Relaxed surfaces of Ga2Si2O7 (P21/c)

Miller indices refer to the conventional cell with roughly a = 4.8 Å, b = 9.5 Å, c = 5.6 Å, beta = 102.4°. A slab's termination, or an adsorbate's site, needn't be the most stable one. Unless it was free, the lattice is the bulk crystal's, which may come from another functional.

A (001) slab with F added as an adsorbate (FGa16O56Si16, net moment 1 μB), relaxed in r2SCAN with the first 63 atoms held:
89
Lattice="9.4138 0 0 0 9.4796 0 0 0 24.758" pbc="T T F"
O 6.096 8.803 5.096
O 6.869 1.651 5.775
O 7.012 6.13 5.888
Ga 7.482 7.884 5.873
O 9.255 7.923 6.23
Si 5.938 0.431 6.281
O 0.035 3.169 6.377
O 1.871 0.153 6.554
O 2.059 4.908 6.713
Ga 7.763 2.776 6.759
O 4.59 1.04 6.913
Si 6.295 5.66 7.214
Si 0.858 8.609 7.258
Si 1.014 3.913 7.404
O 4.777 6.083 7.411
O 6.741 8.941 7.449
Ga 2.922 1.232 7.516
O 6.66 4.102 7.538
Ga 2.991 6.129 7.644
O 1.792 7.506 8.15
O 1.894 2.744 8.244
O 0.018 9.457 8.381
O 7.538 1.955 8.54
O 0.021 4.703 8.464
O 7.212 6.437 8.506
Ga 6.475 8.155 9.129
Si 8.519 0.88 9.334
O 4.653 3.495 9.262
O 4.68 8.212 9.273
O 2.848 0.722 9.365
Ga 6.446 3.262 9.355
Si 8.435 5.59 9.363
O 2.774 5.508 9.45
Ga 1.765 2.086 10.164
Si 3.77 4.439 10.205
O 7.475 4.585 10.223
O 9.273 6.683 10.167
Ga 1.664 6.868 10.248
Si 3.765 9.124 10.204
O 7.532 9.33 10.162
O 9.413 1.77 10.31
O 2.743 8.165 11.04
O 4.689 0.582 11.132
O 2.78 3.439 11.055
O 4.725 5.336 11.126
O 6.633 2.479 11.204
O 6.671 7.233 11.218
O 0.001 4.148 11.948
O 1.939 1.332 12.035
Ga 7.75 8.529 12.01
Si 5.644 1.479 12.053
Ga 7.649 3.831 12.094
O 1.882 6.067 12.096
Si 5.649 6.273 12.054
O 0.14 8.714 12.091
O 6.64 0.409 12.808
Si 0.979 0.328 12.895
Ga 2.967 2.655 12.903
Si 0.895 5.038 12.924
O 6.565 5.195 12.893
O 4.761 2.422 12.996
O 4.734 7.185 12.985
Ga 2.938 7.242 13.129
O 1.917 4.014 13.731
O 0.025 1.268 13.788
O 1.983 8.785 13.782
O 0.015 5.945 13.907
O 7.553 3.183 14.019
O 7.564 7.882 14.027
Ga 6.508 9.341 14.638
Ga 6.481 4.644 14.712
O 2.834 1.913 14.847
Si 8.492 2.064 14.868
Si 8.482 6.809 14.932
O 2.806 6.656 14.976
O 4.755 9.44 14.981
O 4.729 4.691 15.078
O 7.499 1.032 15.578
Ga 1.755 3.281 15.555
Ga 1.727 8.125 15.612
O 7.484 5.79 15.663
Si 3.679 0.827 15.799
O 0.052 2.86 15.862
Si 3.632 5.526 15.914
O 0.044 7.635 15.905
O 2.544 4.528 16.546
O 2.592 9.366 16.533
F 4.377 1.728 16.894
O 4.25 6.576 17.031

A (001) slab with F added as an adsorbate (FGa16O56Si16, net moment 1 μB), relaxed in r2SCAN with the first 63 atoms held:
89
Lattice="9.4138 0 0 0 9.4796 0 0 0 24.758" pbc="T T F"
O 6.096 8.803 5.096
O 6.869 1.651 5.775
O 7.012 6.13 5.888
Ga 7.482 7.884 5.873
O 9.255 7.923 6.23
Si 5.938 0.431 6.281
O 0.035 3.169 6.377
O 1.871 0.153 6.554
O 2.059 4.908 6.713
Ga 7.763 2.776 6.759
O 4.59 1.04 6.913
Si 6.295 5.66 7.214
Si 0.858 8.609 7.258
Si 1.014 3.913 7.404
O 4.777 6.083 7.411
O 6.741 8.941 7.449
Ga 2.922 1.232 7.516
O 6.66 4.102 7.538
Ga 2.991 6.129 7.644
O 1.792 7.506 8.15
O 1.894 2.744 8.244
O 0.018 9.457 8.381
O 7.538 1.955 8.54
O 0.021 4.703 8.464
O 7.212 6.437 8.506
Ga 6.475 8.155 9.129
Si 8.519 0.88 9.334
O 4.653 3.495 9.262
O 4.68 8.212 9.273
O 2.848 0.722 9.365
Ga 6.446 3.262 9.355
Si 8.435 5.59 9.363
O 2.774 5.508 9.45
Ga 1.765 2.086 10.164
Si 3.77 4.439 10.205
O 7.475 4.585 10.223
O 9.273 6.683 10.167
Ga 1.664 6.868 10.248
Si 3.765 9.124 10.204
O 7.532 9.33 10.162
O 9.413 1.77 10.31
O 2.743 8.165 11.04
O 4.689 0.582 11.132
O 2.78 3.439 11.055
O 4.725 5.336 11.126
O 6.633 2.479 11.204
O 6.671 7.233 11.218
O 0.001 4.148 11.948
O 1.939 1.332 12.035
Ga 7.75 8.529 12.01
Si 5.644 1.479 12.053
Ga 7.649 3.831 12.094
O 1.882 6.067 12.096
Si 5.649 6.273 12.054
O 0.14 8.714 12.091
O 6.64 0.409 12.808
Si 0.979 0.328 12.895
Ga 2.967 2.655 12.903
Si 0.895 5.038 12.924
O 6.565 5.195 12.893
O 4.761 2.422 12.996
O 4.734 7.185 12.985
Ga 2.938 7.242 13.129
O 1.87 3.955 13.731
O 9.396 1.217 13.794
O 2.193 8.943 13.772
O 9.383 5.936 13.864
O 7.535 3.174 14.018
O 7.594 7.889 14.066
Ga 6.396 9.261 14.608
O 2.752 1.804 14.725
Ga 6.53 4.682 14.741
O 2.702 6.31 14.716
Si 8.399 1.992 14.857
O 4.611 9.284 14.879
Si 8.557 6.82 14.971
Si 3.089 0.231 15.08
O 4.849 4.775 15.354
O 7.344 0.998 15.533
Ga 1.653 3.111 15.526
O 7.544 5.801 15.695
O 9.377 2.73 15.895
Si 3.468 5.404 15.852
O 0.164 7.57 15.922
O 2.374 9.35 16.434
O 2.536 4.28 16.51
O 3.348 6.762 16.806
Ga 1.635 7.777 16.972
F 1.297 7.566 18.657

A (001) slab with F added as an adsorbate (FGa16O56Si16, net moment 1 μB), relaxed in r2SCAN with the first 63 atoms held:
89
Lattice="9.4138 0 0 0 9.4796 0 0 0 24.758" pbc="T T F"
O 6.096 8.803 5.096
O 6.869 1.651 5.775
O 7.012 6.13 5.888
Ga 7.482 7.884 5.873
O 9.255 7.923 6.23
Si 5.938 0.431 6.281
O 0.035 3.169 6.377
O 1.871 0.153 6.554
O 2.059 4.908 6.713
Ga 7.763 2.776 6.759
O 4.59 1.04 6.913
Si 6.295 5.66 7.214
Si 0.858 8.609 7.258
Si 1.014 3.913 7.404
O 4.777 6.083 7.411
O 6.741 8.941 7.449
Ga 2.922 1.232 7.516
O 6.66 4.102 7.538
Ga 2.991 6.129 7.644
O 1.792 7.506 8.15
O 1.894 2.744 8.244
O 0.018 9.457 8.381
O 7.538 1.955 8.54
O 0.021 4.703 8.464
O 7.212 6.437 8.506
Ga 6.475 8.155 9.129
Si 8.519 0.88 9.334
O 4.653 3.495 9.262
O 4.68 8.212 9.273
O 2.848 0.722 9.365
Ga 6.446 3.262 9.355
Si 8.435 5.59 9.363
O 2.774 5.508 9.45
Ga 1.765 2.086 10.164
Si 3.77 4.439 10.205
O 7.475 4.585 10.223
O 9.273 6.683 10.167
Ga 1.664 6.868 10.248
Si 3.765 9.124 10.204
O 7.532 9.33 10.162
O 9.413 1.77 10.31
O 2.743 8.165 11.04
O 4.689 0.582 11.132
O 2.78 3.439 11.055
O 4.725 5.336 11.126
O 6.633 2.479 11.204
O 6.671 7.233 11.218
O 0.001 4.148 11.948
O 1.939 1.332 12.035
Ga 7.75 8.529 12.01
Si 5.644 1.479 12.053
Ga 7.649 3.831 12.094
O 1.882 6.067 12.096
Si 5.649 6.273 12.054
O 0.14 8.714 12.091
O 6.64 0.409 12.808
Si 0.979 0.328 12.895
Ga 2.967 2.655 12.903
Si 0.895 5.038 12.924
O 6.565 5.195 12.893
O 4.761 2.422 12.996
O 4.734 7.185 12.985
Ga 2.938 7.242 13.129
O 1.898 3.991 13.729
O 2.224 8.974 13.744
O 0.032 1.19 13.84
O 7.631 3.143 13.937
O 0.002 5.963 13.881
O 7.558 7.875 14.048
Ga 6.423 9.298 14.614
O 2.779 1.837 14.704
Ga 6.499 4.549 14.783
Si 8.436 2.007 14.851
O 2.564 6.583 14.864
Si 8.479 6.786 14.946
O 4.637 9.294 14.897
Si 3.126 0.278 15.037
O 4.782 5.461 15.422
O 7.41 0.992 15.541
Ga 1.682 3.142 15.49
F 5.57 3.349 15.73
O 7.521 5.73 15.658
O 9.41 2.771 15.884
O 9.396 7.578 16
Si 3.278 5.668 16.076
O 2.69 4.231 16.439
Ga 1.708 7.686 16.416
O 2.349 9.366 16.362
O 2.927 6.657 17.304
